Relaxed crystal structures

Mg4CoV3P16O48 (P1), relaxed in r2SCAN+U:
{"group": "P1", "cell": {"a": 11.808, "b": 8.285, "c": 10.119, "alpha": 90.12, "beta": 119.11, "gamma": 89.74}, "sites": [["Co", "1a", 0.0011, 0.5504, 0.2513], ["Mg", "1a", 0.0016, 0.4497, 0.7517], ["Mg", "1a", 0.4981, 0.0508, 0.2484], ["Mg", "1a", 0.5002, 0.9513, 0.7503], ["Mg", "1a", 0.2498, 0.2507, 0.0002], ["V", "1a", 0.7498, 0.2502, 0.5], ["V", "1a", 0.7497, 0.7503, -0.0002], ["V", "1a", 0.2507, 0.751, 0.5006], ["P", "1a", 0.197, 0.0108, 0.6972], ["P", "1a", 0.0104, 0.2395, 0.4798], ["P", "1a", 0.9904, 0.2382, 0.0213], ["P", "1a", 0.9909, 0.7621, 0.5242], ["P", "1a", 0.0106, 0.7599, 0.9792], ["P", "1a", 0.5102, 0.7388, 0.4773], ["P", "1a", 0.489, 0.7408, 0.0205], ["P", "1a", 0.4897, 0.2607, 0.521], ["P", "1a", 0.5085, 0.2618, 0.9785], ["P", "1a", 0.8034, 0.0086, 0.8046], ["P", "1a", 0.8032, 0.9912, 0.3068], ["P", "1a", 0.1967, 0.9909, 0.1929], ["P", "1a", 0.697, 0.51, 0.6935], ["P", "1a", 0.303, 0.5105, 0.8071], ["P", "1a", 0.3042, 0.4895, 0.3041], ["P", "1a", 0.6954, 0.4907, 0.1946], ["O", "1a", 0.0318, 0.3797, 0.4064], ["O", "1a", 0.968, 0.3782, 0.0949], ["O", "1a", 0.9719, 0.6214, 0.5988], ["O", "1a", 0.0301, 0.6185, 0.9051], ["O", "1a", 0.5275, 0.8787, 0.4005], ["O", "1a", 0.4705, 0.8815, 0.0961], ["O", "1a", 0.4714, 0.1216, 0.5979], ["O", "1a", 0.528, 0.1215, 0.903], ["O", "1a", 0.0497, 0.2615, 0.9201], ["O", "1a", 0.9562, 0.2642, 0.5862], ["O", "1a", 0.9551, 0.739, 0.0848], ["O", "1a", 0.0458, 0.7403, 0.4179], ["O", "1a", 0.5441, 0.7638, 0.9148], ["O", "1a", 0.456, 0.7627, 0.584], ["O", "1a", 0.4498, 0.2392, 0.0804], ["O", "1a", 0.5436, 0.2356, 0.4143], ["O", "1a", 0.0744, 0.1058, 0.1468], ["O", "1a", 0.9227, 0.1102, 0.3541], ["O", "1a", 0.924, 0.8903, 0.8531], ["O", "1a", 0.0772, 0.8925, 0.6502], ["O", "1a", 0.5741, 0.6081, 0.1448], ["O", "1a", 0.4255, 0.6055, 0.3534], ["O", "1a", 0.4257, 0.396, 0.8544], ["O", "1a", 0.5762, 0.393, 0.6443], ["O", "1a", 0.1446, 0.1447, 0.5667], ["O", "1a", 0.8554, 0.1468, 0.9305], ["O", "1a", 0.856, 0.8559, 0.4362], ["O", "1a", 0.1453, 0.8522, 0.0667], ["O", "1a", 0.6459, 0.647, 0.5658], ["O", "1a", 0.3537, 0.65, 0.9323], ["O", "1a", 0.3545, 0.3535, 0.4328], ["O", "1a", 0.6444, 0.3512, 0.0696], ["O", "1a", 0.2032, 0.4207, 0.8298], ["O", "1a", 0.8017, 0.4215, 0.6782], ["O", "1a", 0.7982, 0.5781, 0.1757], ["O", "1a", 0.2014, 0.5807, 0.3212], ["O", "1a", 0.6996, 0.9227, 0.8226], ["O", "1a", 0.3013, 0.9224, 0.6809], ["O", "1a", 0.2964, 0.0806, 0.1701], ["O", "1a", 0.6981, 0.0787, 0.322], ["O", "1a", 0.2295, 0.0818, 0.8446], ["O", "1a", 0.7686, 0.0732, 0.6545], ["O", "1a", 0.7698, 0.9237, 0.1582], ["O", "1a", 0.235, 0.9256, 0.3438], ["O", "1a", 0.7305, 0.5763, 0.8426], ["O", "1a", 0.2652, 0.5755, 0.6563], ["O", "1a", 0.2706, 0.4198, 0.1559], ["O", "1a", 0.7309, 0.4269, 0.3451]]}
